Relaxed crystal structures

CaLaTeI3 (P21/m), relaxed in r2SCAN+rVV10:
{"group": "P2_1/m", "cell": {"a": 10.615, "b": 4.37, "c": 10.291, "beta": 102.81}, "sites": [["La", "2e", 0.1027, 0.25, 0.2344], ["Te", "2e", 0.1565, 0.75, 0.0183], ["Ca", "2e", 0.322, 0.25, 0.9166], ["I", "2e", 0.4797, 0.75, 0.8085], ["I", "2e", 0.906, 0.75, 0.3338], ["I", "2e", 0.2895, 0.75, 0.411]]}

CaYCuI6 (P312), relaxed in r2SCAN+rVV10:
{"group": "P312", "cell": {"a": 7.42, "c": 6.939}, "sites": [["Cu", "1a", 0, 0, 0], ["Y", "1c", "1/3", "2/3", 0], ["Ca", "1e", "2/3", "1/3", 0], ["I", "6l", 0.3147, 0.992, 0.249]]}

CaYCuI6 (C2), relaxed in r2SCAN+rVV10:
{"group": "C2", "cell": {"a": 7.549, "b": 13.287, "c": 7.427, "beta": 96}, "sites": [["Cu", "2a", 0, 0, 0], ["Ca", "2a", 0, 0.2692, 0], ["Y", "2a", 0, 0.7434, 0], ["I", "4c", 0.2565, 0.1006, 0.192], ["I", "4c", 0.308, 0.4022, 0.2099], ["I", "4c", 0.2227, 0.2485, 0.6847]]}

CaThAsI3 (P21/m), relaxed in r2SCAN+rVV10:
{"group": "P2_1/m", "cell": {"a": 10.484, "b": 4.174, "c": 10.216, "beta": 103.01}, "sites": [["Th", "2e", 0.0914, 0.25, 0.1953], ["As", "2e", 0.1515, 0.75, 0.0194], ["Ca", "2e", 0.3154, 0.25, 0.9272], ["I", "2e", 0.473, 0.75, 0.8042], ["I", "2e", 0.9077, 0.75, 0.3278], ["I", "2e", 0.2783, 0.75, 0.3961]]}

CaAcTeI3 (P21/m), relaxed in r2SCAN+rVV10:
{"group": "P2_1/m", "cell": {"a": 10.473, "b": 4.5, "c": 10.327, "beta": 102.12}, "sites": [["Ac", "2e", 0.1111, 0.25, 0.2384], ["Te", "2e", 0.1617, 0.75, 0.0132], ["Ca", "2e", 0.3237, 0.25, 0.9099], ["I", "2e", 0.4871, 0.75, 0.8113], ["I", "2e", 0.904, 0.75, 0.3399], ["I", "2e", 0.3018, 0.75, 0.4185]]}

CaAcTeI3 (P21/m), relaxed in r2SCAN+rVV10:
{"group": "P2_1/m", "cell": {"a": 9.829, "b": 4.57, "c": 10.55, "beta": 79.34}, "sites": [["Ac", "2e", 0.3594, 0.25, 0.7324], ["Te", "2e", 0.1922, 0.75, 0.9341], ["Ca", "2e", 0.099, 0.25, 0.1419], ["I", "2e", 0.9851, 0.75, 0.3315], ["I", "2e", 0.5894, 0.75, 0.814], ["I", "2e", 0.3329, 0.75, 0.5061]]}

CaAlTeI3 (P21/m), relaxed in r2SCAN+rVV10:
{"group": "P2_1/m", "cell": {"a": 10.628, "b": 4.253, "c": 10.638, "beta": 109}, "sites": [["Ca", "2e", 0.1927, 0.25, 0.0584], ["Al", "2e", 0.6922, 0.25, 0.3321], ["Te", "2e", 0.8194, 0.75, 0.4397], ["I", "2e", 0.066, 0.75, 0.1885], ["I", "2e", 0.3296, 0.75, 0.9325], ["I", "2e", 0.4421, 0.25, 0.3158]]}

CaYCuCl6 (P312), relaxed in r2SCAN+rVV10:
{"group": "P312", "cell": {"a": 6.684, "c": 5.862}, "sites": [["Cu", "1a", 0, 0, 0], ["Y", "1c", "1/3", "2/3", 0], ["Ca", "1e", "2/3", "1/3", 0], ["Cl", "6l", 0.3183, 0.9913, 0.2441]]}

CaYCuCl6 (C2), relaxed in r2SCAN+rVV10:
{"group": "C2", "cell": {"a": 6.465, "b": 12.412, "c": 5.976, "beta": 89.76}, "sites": [["Cu", "2a", 0, 0.98, 0], ["Y", "2a", 0, 0.3792, 0], ["Ca", "2a", 0, 0.7053, 0], ["Cl", "4c", 0.2902, 1.0399, 0.2058], ["Cl", "4c", 0.8353, 0.2317, 0.2523], ["Cl", "4c", 0.8295, 0.8687, 0.2596]]}

CaYCuBr6 (C2), relaxed in r2SCAN+rVV10:
{"group": "C2", "cell": {"a": 6.766, "b": 12.746, "c": 6.407, "beta": 89.76}, "sites": [["Cu", "2a", 0, 0.977, 0], ["Y", "2a", 0, 0.3808, 0], ["Ca", "2a", 0, 0.7089, 0], ["Br", "4c", 0.291, 0.0421, 0.2153], ["Br", "4c", 0.8361, 0.2291, 0.2552], ["Br", "4c", 0.8275, 0.8733, 0.2654]]}
